Relaxed structures from a DFT study of S substituting for Al at the Σ3 (111)[1-10] symmetric tilt grain boundary in CsCl-type RuAl

They can include metastable forms and reference structures, such as a clean host or a free molecule. Learned potentials proposed many of the starting structures, and made any amorphous part.

A periodic cell (Al55Ru56S), relaxed in r2SCAN with the first 20 atoms held:
112
Lattice="8.4373 0 0 4.2186 7.3069 0 0 0 24.9677" pbc="T T T"
Al 4.219 1.218 0
Al 8.437 1.218 0
Al 6.328 4.871 0
Al 10.547 4.871 0
Ru 2.109 0 1.16
Ru 6.328 0 1.16
Ru 4.219 3.653 1.16
Ru 8.437 3.653 1.16
Al 2.109 2.436 1.958
Al 6.328 2.436 1.958
Al 4.219 6.089 1.958
Al 8.437 6.089 1.958
Al 2.109 2.436 23.01
Al 6.328 2.436 23.01
Al 4.219 6.089 23.01
Al 8.437 6.089 23.01
Ru 2.109 0 23.808
Ru 6.328 0 23.808
Ru 4.219 3.653 23.808
Ru 8.437 3.653 23.808
Ru 4.218 1.217 2.609
Ru 8.437 1.216 2.611
Ru 6.327 4.871 2.611
Ru 10.547 4.871 2.611
Al 4.219 3.655 3.748
Al 6.326 7.305 3.749
Al 10.548 7.305 3.749
Al 8.437 3.652 3.756
Ru 2.111 2.435 4.488
Ru 6.327 2.435 4.488
Ru 4.219 6.089 4.496
Ru 8.437 6.09 4.488
Al 4.219 1.218 5.35
Al 8.437 1.222 5.363
Al 6.331 4.87 5.363
Al 10.544 4.87 5.362
Ru 2.127 0.011 6.24
Ru 6.311 0.011 6.24
Ru 4.219 3.634 6.239
Ru 8.438 3.654 6.251
Al 2.116 2.434 7.119
Al 6.322 2.434 7.119
Al 4.219 6.091 7.096
Al 8.437 6.099 7.118
Ru 8.437 1.228 8.002
Ru 6.336 4.87 8.002
Ru 10.539 4.87 8.001
Ru 4.218 1.221 8.157
Al 8.438 3.656 8.749
Al 4.219 3.752 8.688
Al 6.245 7.263 8.69
Al 10.629 7.263 8.69
Ru 2.118 2.435 9.864
Ru 6.32 2.434 9.862
Ru 4.219 6.09 9.921
Ru 8.438 6.104 9.861
S 4.221 1.213 10.439
Al 8.438 1.207 10.553
Al 6.318 4.881 10.552
Al 10.557 4.882 10.552
Ru 2.268 0.096 11.267
Ru 6.172 0.095 11.267
Ru 4.22 3.469 11.262
Ru 8.438 3.657 11.314
Al 4.219 6.092 12.48
Al 2.032 2.486 12.57
Al 6.406 2.485 12.57
Al 8.438 6.003 12.568
Ru 2.117 0.006 13.596
Ru 6.32 0.005 13.597
Ru 4.218 3.646 13.592
Ru 8.437 3.655 13.68
Al 4.219 1.22 14.452
Al 8.437 1.206 14.455
Al 6.315 4.878 14.454
Al 10.558 4.878 14.454
Ru 4.218 6.091 15.121
Ru 2.107 2.437 15.156
Ru 6.329 2.437 15.157
Ru 8.436 6.09 15.155
Al 2.108 0.001 16.208
Al 6.328 0.001 16.208
Al 4.218 3.656 16.205
Al 8.437 3.656 16.247
Ru 4.218 1.219 16.99
Ru 8.437 1.216 16.992
Ru 6.324 4.875 16.991
Ru 10.55 4.875 16.991
Al 4.218 6.09 17.844
Al 2.109 2.437 17.853
Al 6.327 2.437 17.853
Al 8.437 6.09 17.852
Ru 2.108 0 18.723
Ru 6.329 -0.001 18.722
Ru 4.218 3.655 18.722
Ru 8.437 3.654 18.734
Al 4.218 1.217 19.61
Al 8.437 1.216 19.613
Al 6.327 4.871 19.613
Al 10.547 4.871 19.613
Ru 2.109 2.434 20.479
Ru 6.327 2.434 20.479
Ru 4.218 6.088 20.477
Ru 8.437 6.088 20.479
Al 4.218 3.651 21.215
Al 8.437 3.652 21.221
Al 6.328 7.306 21.216
Al 10.546 7.306 21.215
Ru 4.219 1.217 22.353
Ru 8.437 1.217 22.351
Ru 6.328 4.871 22.351
Ru 10.547 4.871 22.352

A periodic cell (Al55Ru56S), relaxed in r2SCAN with the first 20 atoms held:
112
Lattice="8.4373 0 0 4.2186 7.3069 0 0 0 24.9677" pbc="T T T"
Al 4.219 1.218 0
Al 8.437 1.218 0
Al 6.328 4.871 0
Al 10.547 4.871 0
Ru 2.109 0 1.16
Ru 6.328 0 1.16
Ru 4.219 3.653 1.16
Ru 8.437 3.653 1.16
Al 2.109 2.436 1.958
Al 6.328 2.436 1.958
Al 4.219 6.089 1.958
Al 8.437 6.089 1.958
Al 2.109 2.436 23.01
Al 6.328 2.436 23.01
Al 4.219 6.089 23.01
Al 8.437 6.089 23.01
Ru 2.109 0 23.808
Ru 6.328 0 23.808
Ru 4.219 3.653 23.808
Ru 8.437 3.653 23.808
Ru 4.219 1.218 2.61
Ru 8.437 1.217 2.61
Ru 6.328 4.871 2.61
Ru 10.547 4.871 2.61
Al 2.11 0.001 3.737
Al 6.328 0 3.742
Al 4.218 3.653 3.737
Al 8.439 3.653 3.737
Ru 2.11 2.436 4.482
Ru 6.328 2.436 4.479
Ru 4.219 6.09 4.479
Ru 8.438 6.09 4.479
Al 4.22 1.218 5.344
Al 8.437 1.219 5.343
Al 6.328 4.872 5.336
Al 10.547 4.873 5.344
Ru 2.11 0.003 6.217
Ru 6.329 0.002 6.227
Ru 4.218 3.655 6.217
Ru 8.438 3.655 6.217
Al 2.11 2.439 7.115
Al 6.328 2.436 7.101
Al 4.216 6.094 7.102
Al 8.44 6.094 7.101
Ru 4.22 1.221 7.967
Ru 8.436 1.222 7.966
Ru 6.328 4.875 7.957
Ru 10.547 4.878 7.967
Al 2.11 0.008 8.682
Al 6.328 0.005 8.715
Al 4.216 3.657 8.682
Al 8.44 3.657 8.682
Ru 6.328 2.433 9.847
Ru 4.213 6.098 9.848
Ru 8.444 6.099 9.847
Ru 2.11 2.44 9.866
Al 4.224 1.22 10.494
Al 8.433 1.221 10.494
Al 6.329 4.876 10.467
Al 10.546 4.88 10.493
Ru 4.258 3.68 11.227
Ru 8.399 3.68 11.228
Ru 6.328 7.268 11.228
Ru 6.329 0.003 11.306
Al 6.328 2.464 12.53
Al 4.24 6.082 12.53
Al 8.415 6.081 12.528
S 2.108 2.437 13.124
Ru 4.08 3.576 13.549
Ru 8.574 3.576 13.549
Ru 6.327 0.001 13.632
Ru 2.109 0.158 13.551
Al 6.327 4.873 14.448
Al 4.251 1.201 14.53
Al 8.404 1.201 14.53
Al 10.546 4.911 14.532
Ru 6.327 2.461 15.146
Ru 4.238 6.08 15.146
Ru 8.416 6.079 15.146
Ru 2.109 2.437 15.369
Al 6.327 0.003 16.248
Al 4.236 3.666 16.199
Al 8.419 3.666 16.199
Al 6.327 7.288 16.201
Ru 4.219 1.219 17.037
Ru 8.436 1.219 17.037
Ru 6.327 4.873 17.002
Ru 10.546 4.875 17.037
Al 6.328 2.438 17.859
Al 4.221 6.089 17.86
Al 8.435 6.089 17.859
Al 2.109 2.437 17.967
Ru 4.226 3.658 18.733
Ru 8.429 3.658 18.733
Ru 6.328 7.299 18.734
Ru 6.328 0 18.754
Al 4.217 1.218 19.638
Al 8.438 1.218 19.638
Al 6.328 4.871 19.627
Al 10.546 4.868 19.638
Ru 2.109 2.434 20.508
Ru 6.328 2.433 20.486
Ru 4.217 6.088 20.486
Ru 8.438 6.088 20.486
Al 4.222 3.654 21.223
Al 8.433 3.654 21.223
Al 6.328 7.3 21.223
Al 10.546 7.305 21.232
Ru 4.22 1.216 22.356
Ru 8.436 1.216 22.356
Ru 6.328 4.87 22.352
Ru 10.547 4.872 22.356

A slab (Al55Ru56S, net moment 9 μB), relaxed in r2SCAN with the first 20 atoms held:
112
Lattice="8.4373 0 0 4.2186 7.3069 0 0 0 36.33" pbc="T T F"
Al 2.105 2.441 15.773
Al 6.323 2.441 15.773
Al 4.214 6.095 15.773
Al 8.433 6.095 15.773
Ru 2.105 0.006 16.574
Ru 6.323 0.006 16.574
Ru 4.214 3.659 16.574
Ru 8.433 3.659 16.574
Al 4.214 1.224 17.731
Al 8.433 1.224 17.731
Al 6.323 4.877 17.731
Al 10.542 4.877 17.731
Ru 2.105 0.006 18.892
Ru 6.323 0.006 18.892
Ru 4.214 3.659 18.892
Ru 8.433 3.659 18.892
Al 2.105 2.441 19.678
Al 6.323 2.441 19.678
Al 4.214 6.095 19.678
Al 8.433 6.095 19.678
Ru 4.048 3.62 6.49
Ru 8.267 3.62 6.49
Ru 6.489 7.274 6.49
Ru 10.708 7.274 6.49
Al 4.371 1.215 7.216
Al 8.589 1.215 7.216
Al 6.167 4.869 7.216
Al 10.386 4.869 7.216
Ru 2.21 2.452 7.919
Ru 6.428 2.452 7.919
Ru 4.109 6.106 7.919
Ru 8.328 6.106 7.919
Al 2.059 0.011 8.976
Al 6.278 0.011 8.977
Al 4.26 3.664 8.976
Al 8.478 3.664 8.976
Ru 4.206 1.226 9.763
Ru 8.425 1.226 9.763
Ru 6.331 4.88 9.763
Ru 10.55 4.88 9.763
Al 2.102 2.443 10.619
Al 6.321 2.443 10.619
Al 4.217 6.097 10.619
Al 8.435 6.097 10.619
Ru 2.104 0.005 11.483
Ru 6.322 0.005 11.483
Ru 4.215 3.659 11.483
Ru 8.434 3.659 11.483
Al 4.215 1.224 12.383
Al 8.434 1.224 12.383
Al 6.322 4.877 12.384
Al 10.541 4.877 12.383
Ru 2.107 2.442 13.242
Ru 6.325 2.442 13.241
Ru 4.212 6.095 13.242
Ru 8.431 6.095 13.242
Al 2.103 0.006 13.98
Al 6.322 0.006 13.98
Al 4.216 3.659 13.98
Al 8.434 3.659 13.98
Ru 4.213 1.224 15.11
Ru 8.432 1.224 15.11
Ru 6.324 4.877 15.11
Ru 10.543 4.877 15.111
Ru 4.214 1.224 20.354
Ru 8.433 1.224 20.354
Ru 6.324 4.878 20.352
Ru 10.542 4.878 20.355
Al 2.105 0.004 21.485
Al 6.324 0.005 21.485
Al 4.215 3.659 21.485
Al 8.432 3.659 21.485
Ru 2.105 2.441 22.213
Ru 6.324 2.443 22.213
Ru 4.215 6.094 22.213
Ru 8.432 6.094 22.213
Al 4.216 1.222 23.073
Al 8.431 1.222 23.073
Al 6.324 4.877 23.086
Al 10.542 4.879 23.073
Ru 2.105 0.006 23.985
Ru 6.324 0.006 23.982
Ru 4.213 3.659 23.985
Ru 8.434 3.659 23.985
Al 2.105 2.441 24.809
Al 6.324 2.443 24.807
Al 4.215 6.095 24.807
Al 8.432 6.095 24.807
Ru 4.205 1.229 25.681
Ru 8.442 1.229 25.681
Ru 6.324 4.878 25.707
Ru 10.542 4.867 25.681
Al 2.105 0.026 26.573
Al 6.324 0.007 26.562
Al 4.197 3.65 26.573
Al 8.45 3.65 26.573
Ru 6.324 2.479 27.385
Ru 4.247 6.077 27.385
Ru 8.4 6.077 27.385
Ru 2.105 2.442 27.5
Al 4.282 1.185 28.197
Al 8.365 1.185 28.197
Al 10.542 4.956 28.198
Al 6.323 4.878 28.346
Ru 6.323 0.007 29.169
Ru 2.105 0.124 29.17
Ru 4.114 3.601 29.17
Ru 8.533 3.601 29.17
S 2.105 2.446 29.821
Al 6.324 2.505 29.837
Al 4.267 6.064 29.836
Al 8.38 6.064 29.836

A slab (Al55Ru56S, net moment 7.3 μB), relaxed in r2SCAN with the first 20 atoms held:
112
Lattice="8.4373 0 0 4.2186 7.3069 0 0 0 36.33" pbc="T T F"
Al 2.105 2.441 15.773
Al 6.323 2.441 15.773
Al 4.214 6.095 15.773
Al 8.433 6.095 15.773
Ru 2.105 0.006 16.574
Ru 6.323 0.006 16.574
Ru 4.214 3.659 16.574
Ru 8.433 3.659 16.574
Al 4.214 1.224 17.731
Al 8.433 1.224 17.731
Al 6.323 4.877 17.731
Al 10.542 4.877 17.731
Ru 2.105 0.006 18.892
Ru 6.323 0.006 18.892
Ru 4.214 3.659 18.892
Ru 8.433 3.659 18.892
Al 2.105 2.441 19.678
Al 6.323 2.441 19.678
Al 4.214 6.095 19.678
Al 8.433 6.095 19.678
Ru 4.381 3.697 6.482
Ru 6.372 7.153 6.48
Ru 6.287 0.026 6.601
Ru 7.959 3.93 6.697
S 6.011 5.061 7.146
Al 4.096 1.291 7.2
Al 8.554 1.259 7.178
Al 10.572 4.753 7.177
Ru 6.33 2.3 7.917
Ru 8.56 6.16 7.918
Ru 2.082 2.455 8.007
Ru 4.13 6.143 7.959
Al 2.104 0.083 8.958
Al 4.147 3.621 8.958
Al 8.531 3.603 9.036
Al 6.323 0.007 9.089
Ru 6.346 4.865 9.476
Ru 4.215 1.223 9.789
Ru 8.418 1.21 9.782
Ru 10.546 4.898 9.781
Al 2.101 2.444 10.647
Al 6.324 2.46 10.616
Al 4.238 6.081 10.606
Al 8.416 6.085 10.616
Ru 6.319 0.008 11.528
Ru 4.236 3.673 11.465
Ru 8.407 3.674 11.489
Ru 6.322 7.288 11.465
Al 4.204 1.23 12.392
Al 8.438 1.227 12.387
Al 6.321 4.879 12.359
Al 10.542 4.872 12.386
Ru 2.104 2.442 13.237
Ru 6.322 2.445 13.239
Ru 4.215 6.094 13.235
Ru 8.429 6.094 13.24
Al 2.104 0.004 13.973
Al 6.323 0.006 14
Al 4.215 3.661 13.973
Al 8.43 3.661 13.984
Ru 4.211 1.226 15.114
Ru 8.436 1.224 15.111
Ru 6.322 4.878 15.111
Ru 10.543 4.875 15.111
Ru 4.214 1.224 20.355
Ru 8.433 1.224 20.354
Ru 6.323 4.877 20.354
Ru 10.542 4.877 20.354
Al 2.105 0.005 21.484
Al 6.323 0.005 21.483
Al 4.214 3.659 21.484
Al 8.432 3.659 21.483
Ru 2.105 2.441 22.214
Ru 6.323 2.441 22.214
Ru 4.214 6.095 22.214
Ru 8.433 6.095 22.214
Al 4.214 1.224 23.08
Al 8.433 1.224 23.08
Al 6.323 4.877 23.08
Al 10.542 4.877 23.08
Ru 2.105 0.006 23.98
Ru 6.323 0.006 23.98
Ru 4.214 3.659 23.98
Ru 8.433 3.659 23.98
Al 2.105 2.441 24.809
Al 6.323 2.441 24.809
Al 4.214 6.094 24.809
Al 8.433 6.094 24.809
Ru 4.214 1.222 25.696
Ru 8.433 1.222 25.696
Ru 6.323 4.876 25.696
Ru 10.542 4.876 25.696
Al 2.105 0.004 26.571
Al 6.323 0.004 26.571
Al 4.214 3.658 26.571
Al 8.433 3.658 26.571
Ru 2.105 2.439 27.387
Ru 6.323 2.439 27.387
Ru 4.214 6.093 27.387
Ru 8.433 6.093 27.387
Al 4.214 1.222 28.25
Al 8.433 1.222 28.25
Al 6.323 4.876 28.25
Al 10.542 4.876 28.25
Ru 2.105 0.004 29.177
Ru 6.323 0.004 29.177
Ru 4.214 3.658 29.177
Ru 8.433 3.658 29.177
Al 2.105 2.438 29.837
Al 6.323 2.438 29.837
Al 4.214 6.092 29.837
Al 8.433 6.092 29.837

A slab (Al55Ru56S, net moment 7.3 μB), relaxed in r2SCAN with the first 20 atoms held:
112
Lattice="8.4373 0 0 4.2186 7.3069 0 0 0 36.33" pbc="T T F"
Al 2.105 2.441 15.773
Al 6.323 2.441 15.773
Al 4.214 6.095 15.773
Al 8.433 6.095 15.773
Ru 2.105 0.006 16.574
Ru 6.323 0.006 16.574
Ru 4.214 3.659 16.574
Ru 8.433 3.659 16.574
Al 4.214 1.224 17.731
Al 8.433 1.224 17.731
Al 6.323 4.877 17.731
Al 10.542 4.877 17.731
Ru 2.105 0.006 18.892
Ru 6.323 0.006 18.892
Ru 4.214 3.659 18.892
Ru 8.433 3.659 18.892
Al 2.105 2.441 19.678
Al 6.323 2.441 19.678
Al 4.214 6.095 19.678
Al 8.433 6.095 19.678
Ru 2.271 0.043 6.481
Ru 4.263 3.499 6.48
Ru 8.398 3.68 6.601
Ru 5.851 0.279 6.698
S 3.901 1.406 7.145
Al 8.464 1.101 7.178
Al 6.206 4.944 7.2
Al 10.664 4.913 7.179
Ru 6.451 2.506 7.918
Ru 8.44 5.952 7.917
Ru 2.023 2.489 7.959
Ru 4.191 6.109 8.007
Al 4.215 3.737 8.957
Al 6.257 7.275 8.957
Al 10.641 7.256 9.036
Al 8.433 3.659 9.089
Ru 4.238 1.21 9.475
Ru 8.438 1.244 9.782
Ru 6.324 4.877 9.789
Ru 10.528 4.863 9.782
Al 2.129 2.428 10.606
Al 6.308 2.432 10.616
Al 4.211 6.098 10.647
Al 8.434 6.114 10.616
Ru 2.127 0.019 11.465
Ru 6.298 0.02 11.489
Ru 4.213 3.634 11.465
Ru 8.429 3.662 11.528
Al 4.212 1.226 12.359
Al 8.433 1.218 12.387
Al 6.314 4.883 12.392
Al 10.547 4.88 12.387
Ru 2.107 2.441 13.235
Ru 6.32 2.441 13.24
Ru 4.214 6.096 13.237
Ru 8.432 6.098 13.239
Al 2.106 0.007 13.972
Al 6.321 0.007 13.985
Al 4.214 3.658 13.972
Al 8.432 3.66 14
Ru 4.213 1.225 15.111
Ru 8.434 1.222 15.111
Ru 6.321 4.879 15.115
Ru 10.545 4.878 15.111
Ru 4.214 1.224 20.355
Ru 8.433 1.224 20.354
Ru 6.323 4.878 20.354
Ru 10.542 4.877 20.354
Al 2.105 0.005 21.484
Al 6.323 0.005 21.483
Al 4.214 3.659 21.484
Al 8.432 3.659 21.483
Ru 2.104 2.441 22.214
Ru 6.323 2.441 22.214
Ru 4.214 6.095 22.214
Ru 8.433 6.095 22.214
Al 4.214 1.224 23.08
Al 8.433 1.224 23.08
Al 6.323 4.877 23.08
Al 10.542 4.877 23.08
Ru 2.105 0.006 23.98
Ru 6.323 0.006 23.98
Ru 4.214 3.659 23.98
Ru 8.433 3.659 23.98
Al 2.105 2.441 24.809
Al 6.323 2.441 24.809
Al 4.214 6.094 24.809
Al 8.433 6.094 24.809
Ru 4.214 1.222 25.696
Ru 8.433 1.222 25.696
Ru 6.323 4.876 25.696
Ru 10.542 4.876 25.696
Al 2.105 0.004 26.571
Al 6.323 0.004 26.571
Al 4.214 3.658 26.571
Al 8.433 3.658 26.571
Ru 2.105 2.439 27.387
Ru 6.323 2.439 27.387
Ru 4.214 6.093 27.387
Ru 8.433 6.093 27.387
Al 4.214 1.222 28.25
Al 8.433 1.222 28.25
Al 6.323 4.876 28.25
Al 10.542 4.876 28.25
Ru 2.105 0.004 29.177
Ru 6.323 0.004 29.177
Ru 4.214 3.658 29.177
Ru 8.433 3.658 29.177
Al 2.105 2.438 29.837
Al 6.323 2.438 29.837
Al 4.214 6.092 29.837
Al 8.433 6.091 29.837
